Relaxed surfaces of Cu2B2Se3Te (P21)

Miller indices refer to the conventional cell with roughly a = 7.6 Å, b = 6.1 Å, c = 6.2 Å, beta = 90.3°. A slab's termination, or an adsorbate's site, needn't be the most stable one. Unless it was free, the lattice is the bulk crystal's, which may come from another functional.

A (100) slab (8 B, 8 Cu, 12 Se and 4 Te atoms), relaxed in r2SCAN:
32
Lattice="6.0844 0 0 0 6.3407 0 0 0 27.7145" pbc="T T F"
Se 4.994 2.999 6.935
Te 2.357 0.584 7.336
Cu 6.033 1.121 7.843
B 3.352 2.548 7.817
Cu 5.982 3.52 9.092
Se 2.336 3.721 9.088
B 2.967 5.73 9.203
Se 5.119 5.813 9.27
Se 2.056 0.199 10.871
B 6.003 0.243 10.963
Se 5.408 2.263 11.148
Cu 3.018 2.387 11.052
Te 5.323 5.417 12.783
Cu 2.843 5.46 12.803
B 6 3.24 12.903
Se 2.036 3.256 13.072
Se 5.078 2.549 14.643
B 2.957 2.564 14.812
Cu 5.885 0.344 14.912
Te 2.281 0.387 14.932
Se 2.366 3.542 16.567
Cu 6.061 3.417 16.662
B 2.961 5.561 16.752
Se 5.098 5.605 16.844
Se 2.077 6.332 18.444
B 6.009 0.075 18.511
Se 5.378 2.083 18.626
Cu 2.939 2.284 18.622
B 0.31 3.257 19.897
Cu 2.991 4.683 19.871
Te 5.4 5.221 20.379
Se 1.952 2.806 20.779

A (100) slab (8 B, 8 Cu, 12 Se and 4 Te atoms), relaxed in r2SCAN:
32
Lattice="6.0844 0 0 0 6.3407 0 0 0 27.7299" pbc="T T F"
Se 1.976 0.159 6.76
Se 5.468 2.327 7.515
B 0.343 0.55 7.674
Cu 3.154 1.852 7.899
Cu 2.764 5.739 8.893
Te 5.288 5.522 8.966
B 6.029 3.375 9.218
Se 2.084 3.439 9.326
Se 5.1 2.698 10.957
Cu 5.861 0.468 11.121
Te 2.273 0.555 11.147
B 2.966 2.753 11.078
Se 2.361 3.714 12.824
Cu 6.065 3.588 12.956
B 2.949 5.719 12.983
Se 5.08 5.773 13.089
Se 2.038 0.21 14.641
B 5.991 0.264 14.747
Cu 3.023 2.396 14.774
Se 5.403 2.269 14.906
Te 5.315 5.429 16.583
Cu 2.818 5.515 16.609
B 6.008 3.23 16.652
Se 2.058 3.285 16.773
Se 5.126 2.545 18.404
B 2.987 2.608 18.512
Cu 5.806 0.244 18.837
Te 2.246 0.461 18.764
Cu 0.112 4.131 19.831
B 3.385 5.433 20.056
Se 2.426 3.656 20.215
Se 5.019 5.824 20.969

A (10-1) slab (12 B, 12 Cu, 18 Se and 6 Te atoms), relaxed in r2SCAN with the first 16 atoms held:
48
Lattice="6.0844 0 0 0 9.7217 0 0 0 28.1114" pbc="T T F"
Cu 0.008 8.049 12.034
Se 2.395 8.066 12.214
B 2.989 0.321 12.574
Se 5.111 0.445 12.675
B 6.029 4.75 13.224
Se 2.077 4.857 13.236
Se 5.12 6.549 13.646
B 2.987 6.656 13.658
Se 2.069 1.238 14.207
B 6.031 1.362 14.308
Se 5.437 3.339 14.668
Cu 3.05 3.356 14.848
Te 2.309 7.316 15.719
Cu 5.913 7.342 15.71
Cu 2.871 0.045 16.077
Te 5.352 0.07 16.068
Se 2.295 2.529 7.622
Se 4.899 4.616 7.925
Se 4.914 0.625 8.2
Cu 0.014 2.611 8.16
Se 1.904 8.892 8.211
B 2.908 0.877 8.742
B 3.09 4.036 8.703
B 0.118 9.018 9.144
Se 1.918 5.554 9.258
B 5.94 5.4 9.519
Se 5.325 7.373 9.913
Cu 2.971 7.574 9.921
Cu 5.976 0.893 10.458
Te 2.291 1.556 10.814
Cu 2.865 4.099 10.926
Te 5.386 3.983 11.188
Cu 6.078 4.005 16.999
Se 2.386 4.044 17.09
B 3.019 5.993 17.478
Se 5.139 6.132 17.572
B 6.001 0.738 18.139
Se 2.021 0.897 18.077
Se 5.058 2.531 18.6
B 2.89 2.679 18.614
Cu 3.212 8.886 19.043
Se 2.134 6.828 19.151
B 6.037 7.053 19.243
Se 5.475 9.05 19.547
Cu 5.903 3.88 20.342
Cu 3.38 5.274 20.621
Te 2.225 3.106 20.716
Te 5.568 6.175 21.277

A (001) slab (8 B, 8 Cu, 12 Se and 4 Te atoms), relaxed in r2SCAN with the first 16 atoms held:
32
Lattice="6.0844 0 0 0 7.5216 0 0 0 25.1413" pbc="T T F"
Cu 2.871 4.95 10.346
Te 5.352 4.964 10.322
B 2.987 1.015 10.541
Se 5.12 0.926 10.601
Se 2.077 6.897 11.393
B 6.029 6.808 11.454
Cu 5.913 2.873 11.648
Te 2.309 2.859 11.672
Se 5.437 6.68 13.469
Cu 3.05 6.81 13.594
B 2.989 3.027 13.849
Se 5.111 3.187 13.844
Se 2.069 4.787 14.489
B 6.031 4.947 14.485
Cu 0.008 1.163 14.739
Se 2.395 1.293 14.865
Se 5.601 6.505 6.989
Se 5.05 3.091 7.505
Cu 3.442 6.836 7.799
Se 2.089 4.776 7.991
B 3.176 3.127 8.127
B 5.972 4.902 8.136
Cu 5.937 0.946 8.325
Se 2.332 1.309 8.559
Te 5.265 5.291 16.611
Cu 2.727 4.944 16.787
B 2.963 1.269 16.89
B 0.176 7.231 16.946
Se 5.148 1.301 17.021
Cu 0.298 3.276 17.539
Se 2.023 7.088 17.612
Te 2.587 2.947 18.339

A (20-1) slab (16 B, 16 Cu, 24 Se and 8 Te atoms), relaxed in r2SCAN with the first 32 atoms held:
64
Lattice="6.0844 0 0 0 14.5896 0 0 0 25.6224" pbc="T T F"
Se 2.069 4.694 10.398
B 6.031 4.777 10.535
Te 2.309 0.754 10.597
Cu 5.913 0.781 10.597
Cu 0.008 11.839 10.641
B 6.029 8.332 10.652
Se 2.077 8.428 10.7
Se 2.395 11.795 10.816
Se 5.437 6.517 11.538
Cu 3.05 6.473 11.713
Se 5.12 9.884 11.655
B 2.987 9.98 11.702
Cu 2.871 2.941 11.758
Te 5.352 2.969 11.758
B 2.989 13.535 11.819
Se 5.111 13.618 11.957
Se 2.069 13.85 13.666
B 6.031 13.933 13.803
B 6.029 2.898 13.92
Cu 0.008 6.405 13.909
Te 2.309 9.91 13.865
Cu 5.913 9.937 13.865
Se 2.077 2.994 13.968
Se 2.395 6.361 14.084
Se 5.437 1.084 14.806
Se 5.12 4.45 14.923
Cu 3.05 1.039 14.981
B 2.987 4.547 14.97
Cu 2.871 12.097 15.026
Te 5.352 12.125 15.025
B 2.989 8.102 15.087
Se 5.111 8.184 15.224
Te 2.563 5.972 6.954
Se 2.027 10.138 7.098
Se 2.016 13.842 7.399
Se 2.49 2.608 7.562
Cu 0.287 6.417 7.734
B 0.333 10.287 7.901
B 0.149 13.683 8.035
Cu 0.241 2.638 8.13
Se 5.093 0.68 8.254
Cu 2.666 8.14 8.323
Se 5.351 11.942 8.318
B 2.922 0.792 8.45
B 2.982 4.416 8.531
Te 5.254 8.478 8.485
Cu 2.942 11.877 8.456
Se 5.155 4.568 8.692
Se 2.113 8.31 16.93
Te 2.212 4.4 17.137
B 6.024 8.462 17.091
Cu 5.984 1.001 17.167
B 5.965 12.086 17.172
Se 2.309 0.937 17.304
Cu 5.708 4.738 17.299
Se 2.051 12.198 17.368
Cu 3.283 10.24 17.492
B 3.191 13.784 17.587
B 3.375 2.591 17.721
Cu 3.329 6.462 17.889
Se 5.532 10.27 18.061
Se 5.058 13.626 18.223
Se 5.069 2.74 18.524
Te 5.605 6.907 18.669
